Relaxed point defects in H3Al35P36 (P3m1)

Each is one defect in a periodic cell, named by the atoms that it adds and removes. Nearby atoms may have rearranged, and its site needn't be the most stable one. Unless it was free, the lattice is the bulk crystal's, which may come from another functional.

Al in place of one H atom (Al36H2P36, charge +2), loosely relaxed in r2SCAN:
74
Lattice="-5.8088 -10.0612 0 -11.6177 0 0 0 0 -12.726" pbc="T T T"
Al -9.858 -10.019 -12.717
Al -11.601 -6.68 -12.722
Al -7.755 -6.725 -12.686
Al -3.831 -6.568 -12.715
Al -9.606 -3.486 -12.673
Al -13.505 -3.368 -12.68
Al -5.809 -3.344 -12.7
Al -13.468 -9.901 -12.609
Al -16.908 -9.66 -12.472
P -9.701 -10.036 -10.357
P -11.616 -6.686 -10.351
P -17.384 -10.037 -10.274
P -13.554 -10.022 -10.286
P -7.745 -6.705 -10.325
P -3.867 -6.663 -10.344
P -13.532 -3.336 -10.329
P -9.663 -3.347 -10.325
P -5.81 -3.339 -10.337
Al -1.964 -1.104 -9.571
Al -13.55 -7.764 -9.521
Al -9.69 -7.803 -9.533
Al -5.791 -7.762 -9.505
Al -11.601 -4.465 -9.53
Al -7.726 -4.468 -9.523
Al -3.867 -4.433 -9.531
Al -9.645 -1.129 -9.492
Al -5.796 -1.116 -9.53
P -13.543 -7.789 -7.156
P -9.672 -7.796 -7.164
P -11.6 -4.454 -7.162
P -7.723 -4.461 -7.152
P -3.858 -4.438 -7.162
P -5.808 -1.101 -7.165
P -1.925 -1.079 -7.192
P -5.789 -7.8 -7.143
P -9.67 -1.104 -7.133
Al -13.542 -10.026 -6.389
Al -9.689 -10.032 -6.403
Al -5.808 -10.037 -6.375
Al -11.607 -6.685 -6.364
Al -7.737 -6.694 -6.365
Al -3.856 -6.669 -6.371
Al -9.664 -3.354 -6.377
Al -13.536 -3.325 -6.402
Al -5.799 -3.334 -6.37
P -13.562 -10.017 -4.006
P -9.728 -10.033 -4.023
P -5.839 -10.045 -3.975
P -11.618 -6.685 -3.98
P -7.75 -6.704 -3.98
P -3.87 -6.673 -3.992
P -9.671 -3.364 -3.994
P -13.549 -3.347 -4.018
P -5.814 -3.338 -3.986
Al -9.679 -1.107 -3.352
Al -1.996 -1.11 -3.308
Al -13.557 -7.788 -3.209
Al -9.688 -7.811 -3.201
Al -5.793 -7.799 -3.244
Al -11.615 -4.453 -3.205
Al -7.731 -4.473 -3.201
Al -3.867 -4.437 -3.213
Al -5.841 -1.101 -3.23
P -9.638 -1.208 -0.903
P -2.205 -1.177 -0.908
P -13.566 -7.759 -0.813
P -9.681 -7.818 -0.813
P -5.752 -7.705 -0.84
P -7.688 -4.513 -0.812
P -11.583 -4.446 -0.811
P -3.842 -4.366 -0.823
P -5.943 -1.12 -0.83
H -11.072 -1.398 -0.742
H -1.26 -0.196 -0.49

Al in place of one H atom (Al36H2P36, charge -2), loosely relaxed in r2SCAN:
74
Lattice="-5.8088 -10.0612 0 -11.6177 0 0 0 0 -12.726" pbc="T T T"
Al -13.688 -9.913 -12.667
Al -16.348 -9.558 -12.396
P -11.621 -6.687 -10.378
P -3.881 -6.69 -10.351
P -9.693 -3.319 -10.356
P -5.821 -3.337 -10.36
P -1.964 -3.33 -10.364
P -9.689 -10.038 -10.348
P -5.801 -10.034 -10.291
P -7.734 -6.709 -10.338
P -7.728 0 -10.303
Al -13.562 -7.811 -9.583
Al -9.684 -7.805 -9.565
Al -7.754 -4.457 -9.575
Al -3.888 -4.457 -9.555
Al -11.636 -4.448 -9.593
Al -1.936 -1.086 -9.574
Al -5.796 -7.824 -9.513
Al -9.69 -1.076 -9.516
Al -5.796 -1.107 -9.536
P -13.55 -7.785 -7.191
P -9.688 -7.807 -7.18
P -7.741 -4.455 -7.184
P -11.642 -4.448 -7.208
P -3.898 -4.445 -7.164
P -5.803 -1.108 -7.155
P -1.954 -1.105 -7.177
P -5.815 -7.807 -7.133
P -9.681 -1.107 -7.135
Al -13.544 -10.023 -6.394
Al -9.693 -10.044 -6.359
Al -11.617 -6.673 -6.383
Al -7.76 -6.684 -6.364
Al -3.875 -6.683 -6.371
Al -9.696 -3.364 -6.399
Al -1.962 -3.336 -6.376
Al -5.831 -10.056 -6.349
Al -5.825 -3.328 -6.332
P -13.563 -10.003 -4.036
P -9.74 -10.03 -3.992
P -11.618 -6.67 -4.005
P -7.762 -6.68 -3.992
P -3.895 -6.682 -4
P -9.709 -3.37 -4.042
P -1.977 -3.354 -4.003
P -0.045 -0.016 -3.969
P -5.848 -3.315 -3.946
Al -9.658 -1.123 -3.275
Al -13.557 -7.783 -3.212
Al -9.687 -7.802 -3.185
Al -5.824 -7.823 -3.206
Al -3.908 -4.456 -3.153
Al -11.641 -4.437 -3.197
Al -2.022 -1.121 -3.191
Al -7.782 -4.441 -3.146
Al -5.87 -1.07 -3.115
P -9.202 -1.369 -1.071
P -5.811 -7.788 -0.873
P -13.494 -7.734 -0.855
P -2.192 -1.194 -0.874
P -9.667 -7.794 -0.803
P -7.733 -4.52 -0.766
P -3.914 -4.511 -0.782
P -11.633 -4.4 -0.813
P -5.886 -1.019 -0.744
H -11.357 -0.702 -0.446
H -0.672 -0.657 -0.426
Al -9.747 -10.04 -0.015
Al -15.492 -6.786 -0.007
Al -7.701 -6.743 -0.005
Al -11.592 -6.641 -0.047
Al -9.651 -3.356 -0.028
Al -5.828 -3.292 -0.033
Al -2.019 -3.346 -0.037

Al in place of one H atom (Al36H2P36, charge +1, atomic moments summing to 0.3 μB), loosely relaxed in r2SCAN:
74
Lattice="-5.8088 -10.0612 0 -11.6177 0 0 0 0 -12.726" pbc="T T T"
Al -9.838 -10.026 -12.724
Al -13.636 -9.923 -12.658
Al -7.755 -6.73 -12.696
Al -9.655 -3.467 -12.688
Al -13.551 -3.363 -12.706
Al -16.382 -9.333 -12.233
P -9.703 -10.05 -10.356
P -11.625 -6.696 -10.36
P -3.901 -6.717 -10.368
P -5.824 -3.345 -10.354
P -13.574 -10.059 -10.306
P -17.399 -10.048 -10.293
P -7.747 -6.719 -10.326
P -9.683 -3.344 -10.326
P -1.943 -3.348 -10.343
Al -13.561 -7.804 -9.559
Al -11.621 -4.468 -9.551
Al -3.889 -4.466 -9.565
Al -1.956 -1.108 -9.59
Al -9.695 -7.816 -9.546
Al -5.82 -7.814 -9.476
Al -7.744 -4.476 -9.546
Al -9.681 -1.12 -9.478
Al -5.81 -1.117 -9.543
P -13.553 -7.802 -7.182
P -9.676 -7.811 -7.17
P -11.611 -4.458 -7.179
P -7.731 -4.473 -7.17
P -3.87 -4.454 -7.186
P -5.803 -1.109 -7.173
P -1.934 -1.099 -7.2
P -5.794 -7.8 -7.116
P -9.662 -1.123 -7.118
Al -5.809 -10.055 -6.381
Al -13.538 -10.036 -6.39
Al -9.684 -10.048 -6.391
Al -11.616 -6.692 -6.387
Al -7.747 -6.698 -6.356
Al -3.856 -6.677 -6.365
Al -9.668 -3.371 -6.38
Al -5.808 -3.343 -6.378
Al -1.934 -3.338 -6.403
P -13.555 -10.024 -4.014
P -9.717 -10.044 -4.01
P -11.618 -6.691 -4.004
P -7.746 -6.715 -3.973
P -3.87 -6.679 -3.988
P -9.673 -3.388 -4.005
P -1.943 -3.352 -4.02
P -5.827 -3.335 -3.994
P -0.017 -0.004 -3.981
Al -9.665 -1.134 -3.344
Al -1.98 -1.116 -3.267
Al -13.55 -7.792 -3.211
Al -9.692 -7.815 -3.196
Al -5.788 -7.82 -3.225
Al -11.625 -4.461 -3.208
Al -7.735 -4.482 -3.189
Al -3.883 -4.438 -3.212
Al -5.838 -1.1 -3.2
P -9.589 -1.264 -0.926
P -2.179 -1.177 -0.88
P -9.693 -7.812 -0.812
P -13.567 -7.744 -0.83
P -5.785 -7.732 -0.84
P -7.718 -4.505 -0.802
P -11.619 -4.444 -0.82
P -3.883 -4.367 -0.83
P -5.955 -1.07 -0.81
H -10.952 -0.91 -0.671
H -1.141 -0.361 -0.382
Al -11.617 -6.675 -0.013
Al -3.864 -6.574 -0.037
Al -5.839 -3.308 0.001

Al in place of one H atom (Al36H2P36, charge -1, atomic moments summing to 0.3 μB), loosely relaxed in r2SCAN:
74
Lattice="-5.8088 -10.0612 0 -11.6177 0 0 0 0 -12.726" pbc="T T T"
Al -13.508 -9.99 -12.71
Al -15.502 -6.78 -12.719
Al -7.725 -6.713 -12.724
Al -16.541 -9.645 -12.457
P -9.68 -10.026 -10.351
P -11.614 -6.673 -10.372
P -5.808 -3.33 -10.356
P -1.944 -3.328 -10.368
P -17.382 -10.02 -10.28
P -13.537 -10.036 -10.333
P -7.726 -6.695 -10.338
P -3.87 -6.683 -10.34
P -9.676 -3.316 -10.343
Al -13.547 -7.795 -9.567
Al -9.677 -7.789 -9.564
Al -11.617 -4.44 -9.575
Al -7.739 -4.45 -9.559
Al -3.872 -4.446 -9.555
Al -5.796 -1.096 -9.553
Al -1.919 -1.085 -9.592
Al -5.785 -7.803 -9.504
Al -9.66 -1.082 -9.507
P -13.537 -7.788 -7.18
P -9.674 -7.789 -7.184
P -11.61 -4.441 -7.192
P -7.727 -4.445 -7.171
P -3.875 -4.447 -7.17
P -5.797 -1.101 -7.173
P -1.928 -1.093 -7.193
P -5.803 -7.806 -7.128
P -9.663 -1.094 -7.131
Al -13.531 -10.023 -6.378
Al -9.68 -10.03 -6.402
Al -11.607 -6.67 -6.375
Al -7.743 -6.677 -6.365
Al -3.861 -6.683 -6.369
Al -9.672 -3.34 -6.374
Al -1.938 -3.333 -6.396
Al -5.811 -10.053 -6.337
Al -5.801 -3.326 -6.347
P -13.544 -10.02 -4.011
P -9.723 -10.013 -4.036
P -11.615 -6.669 -3.992
P -7.746 -6.685 -3.989
P -3.877 -6.699 -3.996
P -1.953 -3.368 -4.027
P -9.68 -3.344 -4.001
P -5.816 -3.328 -3.961
P -0.032 -0.023 -3.944
Al -13.546 -7.794 -3.195
Al -9.68 -7.797 -3.194
Al -5.811 -7.827 -3.207
Al -7.751 -4.453 -3.165
Al -3.879 -4.469 -3.169
Al -11.621 -4.433 -3.193
Al -9.648 -1.1 -3.219
Al -5.816 -1.079 -3.164
Al -2.033 -1.137 -3.243
P -2.373 -1.293 -0.959
P -5.82 -7.781 -0.856
P -9.366 -1.193 -0.909
P -13.51 -7.771 -0.822
P -9.678 -7.785 -0.809
P -7.736 -4.481 -0.782
P -3.906 -4.548 -0.794
P -11.622 -4.387 -0.808
P -5.828 -1.082 -0.79
H -0.949 -0.72 -0.473
H -11.629 -0.75 -0.415
Al -9.763 -10.014 -0.005
Al -11.603 -6.635 -0.036
Al -2.025 -3.384 -0.032
Al -9.649 -3.322 -0.003
Al -5.8 -3.331 -0.021

P in place of one Al atom (Al34H3P37, charge -2), loosely relaxed in r2SCAN:
74
Lattice="-5.8088 -10.0612 0 -11.6177 0 0 0 0 -12.726" pbc="T T T"
Al -7.708 -6.694 -12.716
Al -13.577 -3.469 -12.718
Al -9.625 -3.372 -12.715
Al -15.359 -6.897 -12.649
P -14.273 -9.525 -12.489
P -5.831 -10.058 -10.465
P -11.596 -6.695 -10.357
P -5.799 -3.338 -10.367
P -3.869 -0.003 -10.354
P -13.629 -10.004 -10.327
P -7.708 -6.708 -10.334
P -3.871 -6.687 -10.285
P -13.541 -3.34 -10.332
P -9.662 -3.322 -10.333
Al -5.783 -7.92 -9.563
Al -9.659 -7.825 -9.58
Al -11.591 -4.459 -9.569
Al -7.724 -4.456 -9.568
Al -5.841 -1.087 -9.622
Al -1.869 -1.066 -9.568
Al -9.772 -1.039 -9.565
Al -13.55 -7.798 -9.533
Al -3.869 -4.445 -9.547
P -13.513 -7.804 -7.151
P -9.645 -7.823 -7.189
P -5.776 -7.828 -7.16
P -11.594 -4.458 -7.177
P -7.712 -4.464 -7.177
P -3.855 -4.455 -7.162
P -9.669 -1.115 -7.16
P -5.807 -1.108 -7.208
P -1.929 -1.121 -7.158
Al -13.542 -10.057 -6.374
Al -15.464 -6.697 -6.378
Al -11.57 -6.692 -6.381
Al -7.712 -6.704 -6.387
Al -13.538 -3.354 -6.361
Al -9.653 -3.35 -6.377
Al -5.787 -3.333 -6.361
Al -11.607 -0.007 -6.359
Al -3.874 -0.002 -6.387
P -9.679 -10.06 -4.006
P -15.455 -6.722 -4.005
P -11.565 -6.699 -4.007
P -7.725 -6.71 -4.006
P -13.537 -3.388 -3.979
P -9.652 -3.368 -4
P -5.779 -3.365 -3.977
P -11.599 -0.026 -3.956
P -7.71 -0.009 -3.994
Al -13.491 -7.819 -3.207
Al -9.65 -7.832 -3.184
Al -5.781 -7.827 -3.243
Al -11.582 -4.48 -3.171
Al -7.717 -4.476 -3.183
Al -9.631 -1.139 -3.19
Al -1.945 -1.138 -3.225
Al -3.851 -4.508 -3.139
Al -5.775 -1.132 -3.101
P -5.762 -7.718 -0.865
P -13.371 -7.615 -0.896
P -2.166 -1.257 -0.853
P -9.6 -7.842 -0.804
P -3.877 -4.597 -0.763
P -7.702 -4.48 -0.802
P -11.559 -4.436 -0.804
P -9.655 -1.199 -0.815
P -5.915 -1.096 -0.789
H -10.986 -0.906 -0.55
H -5.865 -9.039 -0.401
H -1.061 -0.608 -0.252
Al -5.75 -3.3 -0.053
Al -11.502 -6.662 -0.02
Al -4.024 -0.033 -0.021

P in place of one Al atom (Al34H3P37, charge -4), relaxed in r2SCAN:
74
Lattice="-5.8088 -10.0612 0 -11.6177 0 0 0 0 -12.726" pbc="T T T"
Al -15.433 -6.706 -12.675
Al -11.653 -6.669 -12.715
Al -7.819 -6.724 -12.714
Al -13.487 -3.461 -12.654
Al -9.775 -3.487 -12.72
Al -5.806 -3.392 -12.724
Al -3.939 -0.015 -12.717
P -0.047 -0.025 -10.435
P -11.667 -6.783 -10.334
P -7.785 -6.772 -10.342
P -3.916 -6.737 -10.298
P -9.723 -3.384 -10.334
P -5.855 -3.396 -10.338
P -2.007 -3.354 -10.283
P -7.812 -0.049 -10.34
P -3.927 -0.05 -10.327
Al -11.676 -4.526 -9.574
Al -13.597 -7.878 -9.503
Al -9.73 -7.871 -9.52
Al -5.845 -7.941 -9.523
Al -7.799 -4.529 -9.529
Al -3.927 -4.49 -9.459
Al -5.875 -1.163 -9.504
Al -9.808 -1.118 -9.522
Al -1.909 -1.088 -9.525
P -11.738 -4.565 -7.236
P -7.916 -4.495 -7.195
P -9.748 -1.158 -7.152
P -13.615 -7.875 -7.135
P -9.732 -7.852 -7.145
P -5.846 -7.829 -7.133
P -4.035 -4.414 -7.096
P -5.88 -1.141 -7.118
P -1.981 -1.111 -7.144
Al -7.798 -6.688 -6.382
Al -3.903 -6.668 -6.371
Al -2.001 -3.377 -6.398
Al -11.691 -6.751 -6.274
Al -7.827 -0.056 -6.274
Al -3.93 -0.021 -6.34
Al -0.025 -0.017 -6.32
Al -6.112 -3.325 -6.153
Al -9.961 -3.365 -6.149
P -8.335 -2.893 -4.491
P -13.325 -3.282 -4.059
P -9.71 -10.024 -3.968
P -15.429 -6.681 -3.988
P -7.784 -6.687 -3.991
P -11.638 -6.562 -3.956
P -11.056 -3.308 -4.048
P -13.605 -9.995 -3.913
P -5.787 -9.965 -3.935
P -5.449 -3.401 -3.865
Al -9.769 -1.38 -3.376
Al -5.796 -7.729 -3.277
Al -1.932 -1.081 -3.295
Al -13.437 -7.788 -3.24
Al -9.8 -7.757 -3.24
Al -7.486 -4.493 -3.172
Al -5.858 -1.14 -3.238
Al -3.512 -4.492 -3.137
P -9.523 -1.325 -0.953
P -5.807 -7.627 -0.874
P -2.109 -1.254 -0.877
P -13.555 -7.86 -0.803
P -9.725 -7.851 -0.817
P -11.655 -4.522 -0.838
P -7.747 -4.504 -0.793
P -3.828 -4.501 -0.753
P -5.833 -1.154 -0.812
H -10.66 -0.649 -0.453
H -5.766 -8.96 -0.412
H -1.027 -0.573 -0.294
Al -7.758 -0.037 -0.011

P in place of one Al atom (Al34H3P37, charge -1, atomic moments summing to 0.4 μB), loosely relaxed in r2SCAN:
74
Lattice="-5.8088 -10.0612 0 -11.6177 0 0 0 0 -12.726" pbc="T T T"
Al -15.406 -6.735 -12.675
Al -11.535 -6.708 -12.723
Al -7.732 -6.703 -12.705
Al -13.546 -3.431 -12.709
Al -9.618 -3.41 -12.705
P -14.476 -9.469 -12.364
P -0.009 -0.001 -10.473
P -13.63 -10.003 -10.35
P -5.799 -3.349 -10.376
P -3.855 -0.006 -10.364
P -11.597 -6.704 -10.345
P -7.718 -6.715 -10.329
P -3.879 -6.68 -10.305
P -13.535 -3.342 -10.33
P -9.662 -3.331 -10.33
Al -5.787 -7.921 -9.568
Al -9.662 -7.835 -9.567
Al -11.592 -4.466 -9.559
Al -7.724 -4.465 -9.564
Al -5.81 -1.103 -9.647
Al -1.859 -1.071 -9.57
Al -13.556 -7.779 -9.532
Al -3.864 -4.444 -9.547
Al -9.784 -1.058 -9.547
P -13.523 -7.81 -7.156
P -9.654 -7.825 -7.178
P -5.775 -7.826 -7.165
P -11.59 -4.47 -7.169
P -7.712 -4.47 -7.178
P -3.851 -4.457 -7.165
P -9.663 -1.12 -7.155
P -5.808 -1.107 -7.233
P -1.922 -1.119 -7.165
Al -13.535 -10.058 -6.387
Al -15.467 -6.698 -6.375
Al -11.585 -6.704 -6.365
Al -7.714 -6.709 -6.391
Al -13.53 -3.352 -6.375
Al -9.65 -3.358 -6.378
Al -5.789 -3.333 -6.381
Al -11.602 -0.002 -6.365
Al -3.871 -0.007 -6.397
P -15.451 -6.721 -3.994
P -11.596 -6.719 -3.976
P -7.732 -6.713 -4.01
P -13.526 -3.379 -3.993
P -9.654 -3.376 -3.996
P -5.781 -3.365 -3.996
P -11.583 -0.02 -3.958
P -7.689 -0.018 -4.011
P -3.863 -0.007 -4.013
Al -13.522 -7.861 -3.18
Al -9.655 -7.84 -3.189
Al -5.786 -7.821 -3.246
Al -11.586 -4.484 -3.177
Al -7.713 -4.482 -3.191
Al -3.846 -4.488 -3.177
Al -9.607 -1.135 -3.224
Al -1.929 -1.133 -3.237
Al -5.765 -1.143 -3.113
P -5.765 -7.684 -0.866
P -2.129 -1.234 -0.861
P -9.623 -7.852 -0.808
P -13.462 -7.763 -0.796
P -11.569 -4.473 -0.801
P -7.696 -4.496 -0.808
P -3.853 -4.51 -0.8
P -9.561 -1.21 -0.829
P -5.925 -1.097 -0.793
H -10.888 -0.883 -0.55
H -5.794 -8.996 -0.361
H -1.051 -0.552 -0.25
Al -5.766 -3.297 -0.054
Al -4.014 -0.043 -0.029

P in place of one Al atom (Al34H3P37, charge -3, atomic moments summing to 0.5 μB), loosely relaxed in r2SCAN:
74
Lattice="-5.8088 -10.0612 0 -11.6177 0 0 0 0 -12.726" pbc="T T T"
Al -15.426 -6.698 -12.681
Al -11.636 -6.665 -12.706
Al -7.801 -6.724 -12.706
Al -13.486 -3.458 -12.666
Al -9.767 -3.492 -12.699
Al -5.809 -3.384 -12.716
Al -7.737 -0.016 -12.724
Al -3.934 -0.004 -12.713
P -0.048 -0.033 -10.441
P -11.662 -6.784 -10.332
P -7.771 -6.768 -10.337
P -3.914 -6.744 -10.308
P -9.717 -3.382 -10.322
P -5.86 -3.392 -10.336
P -2.007 -3.356 -10.299
P -7.812 -0.046 -10.333
P -3.926 -0.042 -10.328
Al -11.675 -4.524 -9.598
Al -5.838 -7.95 -9.533
Al -13.593 -7.875 -9.508
Al -9.718 -7.866 -9.527
Al -7.796 -4.528 -9.523
Al -3.928 -4.496 -9.496
Al -5.872 -1.158 -9.513
Al -9.811 -1.119 -9.524
Al -1.914 -1.092 -9.538
P -11.744 -4.554 -7.259
P -9.72 -7.849 -7.153
P -7.902 -4.499 -7.179
P -1.994 -1.118 -7.155
P -13.603 -7.887 -7.134
P -5.838 -7.841 -7.14
P -4.023 -4.449 -7.132
P -9.757 -1.173 -7.143
P -5.883 -1.147 -7.125
Al -7.78 -6.701 -6.382
Al -3.895 -6.692 -6.375
Al -2.025 -3.385 -6.428
Al -3.936 -0.019 -6.351
Al -11.675 -6.737 -6.32
Al -7.827 -0.066 -6.271
Al -0.037 -0.025 -6.348
Al -9.951 -3.396 -6.185
Al -6.045 -3.354 -6.224
P -8.466 -2.9 -4.435
P -13.457 -3.302 -4.074
P -9.713 -9.998 -3.977
P -15.424 -6.697 -3.988
P -7.726 -6.707 -3.987
P -11.57 -6.469 -3.99
P -11.191 -3.361 -4.032
P -17.404 -10.048 -3.949
P -13.564 -9.944 -3.909
P -5.531 -3.376 -3.898
Al -5.761 -7.799 -3.257
Al -9.708 -1.326 -3.28
Al -1.969 -1.092 -3.279
Al -13.401 -7.717 -3.224
Al -9.751 -7.728 -3.231
Al -7.511 -4.498 -3.151
Al -5.843 -1.108 -3.223
Al -3.63 -4.497 -3.14
P -5.792 -7.652 -0.861
P -9.521 -1.31 -0.893
P -2.114 -1.253 -0.876
P -13.538 -7.841 -0.803
P -9.71 -7.839 -0.816
P -11.642 -4.518 -0.833
P -7.744 -4.504 -0.779
P -3.837 -4.489 -0.758
P -5.824 -1.147 -0.808
H -10.664 -0.644 -0.396
H -5.756 -8.964 -0.341
H -1.018 -0.57 -0.326

P in place of one H atom (Al35H2P37, charge +2), loosely relaxed in r2SCAN:
74
Lattice="-5.8088 -10.0612 0 -11.6177 0 0 0 0 -12.726" pbc="T T T"
Al -13.494 -10.011 -12.705
Al -9.663 -3.456 -12.702
Al -5.806 -3.346 -12.716
Al -7.827 -6.679 -12.643
Al -15.359 -6.613 -12.633
P -5.866 -9.597 -12.418
P -9.687 -10.012 -10.37
P -11.603 -6.67 -10.369
P -13.523 -3.306 -10.366
P -13.528 -9.998 -10.344
P -5.748 -9.832 -10.295
P -7.754 -6.651 -10.299
P -15.435 -6.62 -10.291
P -9.678 -3.313 -10.344
P -5.802 -3.318 -10.348
Al -9.601 -1.091 -9.553
Al -1.953 -1.074 -9.605
Al -13.516 -7.77 -9.513
Al -9.69 -7.784 -9.528
Al -11.606 -4.449 -9.547
Al -7.731 -4.41 -9.519
Al -3.851 -4.384 -9.521
Al -5.793 -1.093 -9.548
Al -5.773 -7.613 -9.441
P -9.665 -7.785 -7.163
P -11.596 -4.452 -7.182
P -3.864 -4.436 -7.155
P -9.69 -1.078 -7.182
P -5.802 -1.093 -7.182
P -1.901 -1.07 -7.221
P -13.536 -7.783 -7.149
P -5.792 -7.785 -7.098
P -7.724 -4.443 -7.149
Al -13.54 -10.024 -6.405
Al -9.68 -10.025 -6.427
Al -11.602 -6.679 -6.363
Al -13.533 -3.331 -6.428
Al -9.672 -3.334 -6.399
Al -5.796 -3.319 -6.366
Al -5.806 -10.032 -6.337
Al -7.74 -6.676 -6.343
Al -3.851 -6.669 -6.344
P -9.726 -10.042 -4.059
P -13.559 -3.408 -4.061
P -13.559 -10.041 -4.03
P -11.616 -6.702 -3.983
P -7.731 -6.727 -3.95
P -3.893 -6.73 -3.955
P -9.676 -3.382 -4.016
P -5.808 -3.35 -3.987
P -0.038 -0.057 -3.923
Al -2.043 -1.186 -3.325
Al -9.648 -1.145 -3.295
Al -5.809 -7.881 -3.195
Al -13.55 -7.818 -3.206
Al -9.684 -7.83 -3.211
Al -11.618 -4.468 -3.215
Al -7.732 -4.48 -3.216
Al -3.877 -4.482 -3.218
Al -5.827 -1.109 -3.232
P -2.396 -1.388 -1.003
P -9.387 -1.288 -0.915
P -9.662 -7.85 -0.821
P -13.538 -7.807 -0.816
P -11.615 -4.467 -0.826
P -7.705 -4.507 -0.822
P -3.909 -4.491 -0.833
P -5.879 -1.136 -0.845
P -5.701 -7.726 -0.677
H -10.729 -0.699 -0.458
H -1.259 -0.612 -0.54
Al -11.593 -6.701 -0.019
Al -13.59 -3.452 -0.004
Al -4.013 -0.009 -0.016

P in place of one H atom (Al35H2P37, charge -2), loosely relaxed in r2SCAN:
74
Lattice="-5.8088 -10.0612 0 -11.6177 0 0 0 0 -12.726" pbc="T T T"
H -6.77 -9.88 -12.584
H -16.298 -9.687 -12.387
P -5.832 -8.955 -11.961
P -11.631 -6.755 -10.377
P -15.504 -6.735 -10.384
P -7.779 -6.732 -10.371
P -13.58 -3.422 -10.38
P -9.68 -3.413 -10.388
P -5.82 -3.39 -10.374
P -3.874 -0.056 -10.385
P -7.785 -0.049 -10.396
P -11.646 -0.216 -9.95
Al -5.831 -7.944 -9.681
Al -13.577 -7.869 -9.602
Al -9.689 -7.875 -9.591
Al -11.625 -4.507 -9.591
Al -7.759 -4.517 -9.581
Al -3.879 -4.523 -9.58
Al -5.83 -1.139 -9.599
Al -9.654 -1.225 -9.499
Al -2.002 -1.236 -9.492
P -13.549 -7.859 -7.211
P -9.68 -7.866 -7.2
P -5.803 -7.828 -7.224
P -11.618 -4.505 -7.2
P -7.739 -4.504 -7.196
P -3.876 -4.499 -7.193
P -5.809 -1.149 -7.202
P -9.636 -1.178 -7.127
P -1.981 -1.177 -7.122
Al -11.619 -0.024 -6.454
Al -15.495 -6.739 -6.412
Al -11.616 -6.742 -6.398
Al -7.735 -6.744 -6.409
Al -13.561 -3.405 -6.365
Al -9.677 -3.408 -6.373
Al -5.812 -3.383 -6.389
Al -7.727 -0.027 -6.376
Al -3.893 -0.035 -6.363
P -11.623 -0.051 -4.051
P -15.473 -6.73 -4.04
P -11.622 -6.74 -4.007
P -7.769 -6.733 -4.036
P -13.555 -3.4 -4.001
P -9.694 -3.407 -4.013
P -5.817 -3.383 -4.004
P -7.736 -0.021 -4.011
P -3.888 -0.033 -3.996
Al -5.807 -7.863 -3.301
Al -13.557 -7.855 -3.202
Al -9.683 -7.86 -3.203
Al -11.622 -4.506 -3.188
Al -7.755 -4.503 -3.199
Al -3.873 -4.504 -3.2
Al -9.669 -1.159 -3.205
Al -1.941 -1.155 -3.181
Al -5.816 -1.144 -3.185
P -5.808 -7.502 -0.998
P -9.641 -1.166 -0.912
P -1.959 -1.165 -0.859
P -13.558 -7.857 -0.821
P -9.663 -7.864 -0.821
P -11.614 -4.496 -0.81
P -7.775 -4.439 -0.826
P -3.843 -4.439 -0.829
P -5.808 -1.127 -0.814
Al -3.856 -6.65 -0.054
Al -9.69 -3.295 -0.067
Al -1.93 -3.313 -0.053
Al -7.789 -0.084 -0.087
Al -3.841 -0.082 -0.066
Al -11.613 -6.741 -0.042
Al -7.768 -6.644 -0.047
Al -5.812 -3.368 -0.043

P in place of one H atom (Al35H2P37, charge +1, atomic moments summing to 0.5 μB), loosely relaxed in r2SCAN:
74
Lattice="-5.8088 -10.0612 0 -11.6177 0 0 0 0 -12.726" pbc="T T T"
Al -9.526 -9.989 -12.71
Al -15.42 -6.733 -12.653
Al -7.757 -6.582 -12.694
Al -9.691 -3.36 -12.719
P -6.774 -9.18 -12.151
P -13.526 -10.026 -10.364
P -11.606 -6.681 -10.36
P -9.698 -3.3 -10.355
P -5.798 -3.321 -10.355
P -1.933 -3.317 -10.357
P -9.654 -10.026 -10.344
P -5.831 -9.917 -10.296
P -15.477 -6.689 -10.298
P -7.748 -6.612 -10.31
Al -11.618 -4.448 -9.565
Al -9.646 -1.066 -9.611
Al -5.788 -1.092 -9.569
Al -13.528 -7.798 -9.534
Al -9.666 -7.78 -9.549
Al -7.746 -4.386 -9.53
Al -3.866 -4.439 -9.55
Al -1.939 -1.085 -9.524
Al -5.821 -7.699 -9.447
P -13.543 -7.801 -7.16
P -9.665 -7.796 -7.174
P -11.605 -4.459 -7.196
P -3.883 -4.471 -7.175
P -7.734 -4.429 -7.156
P -9.691 -1.076 -7.213
P -5.802 -1.099 -7.195
P -1.93 -1.119 -7.154
P -5.816 -7.781 -7.093
Al -13.545 -10.042 -6.398
Al -9.689 -10.036 -6.406
Al -5.814 -10.041 -6.368
Al -11.606 -6.69 -6.38
Al -13.556 -3.38 -6.413
Al -9.686 -3.321 -6.405
Al -5.796 -3.322 -6.367
Al -15.481 -6.695 -6.338
Al -7.757 -6.662 -6.341
P -13.574 -3.446 -4.051
P -9.712 -10.041 -4.037
P -11.621 -6.713 -4
P -7.748 -6.701 -3.956
P -9.689 -3.365 -4.022
P -5.804 -3.351 -3.985
P -0.032 -0.054 -3.968
P -7.736 -0.002 -4.015
P -3.903 -6.758 -3.948
Al -2.015 -1.206 -3.367
Al -9.659 -1.135 -3.259
Al -5.848 -7.889 -3.184
Al -13.546 -7.834 -3.196
Al -9.685 -7.818 -3.201
Al -11.616 -4.482 -3.214
Al -7.744 -4.452 -3.2
Al -3.892 -4.515 -3.197
Al -5.799 -1.115 -3.194
P -2.134 -1.406 -1.007
P -9.47 -1.167 -0.876
P -13.514 -7.825 -0.81
P -9.627 -7.781 -0.822
P -3.92 -4.561 -0.814
P -11.604 -4.476 -0.825
P -7.733 -4.384 -0.819
P -5.675 -1.086 -0.81
H -0.795 -1.041 -0.751
P -5.79 -7.745 -0.723
H -10.538 -0.386 -0.392
Al -13.406 -10.044 -0.011
Al -11.583 -6.708 -0.015
Al -13.603 -3.524 0
Al -5.781 -3.316 -0.007
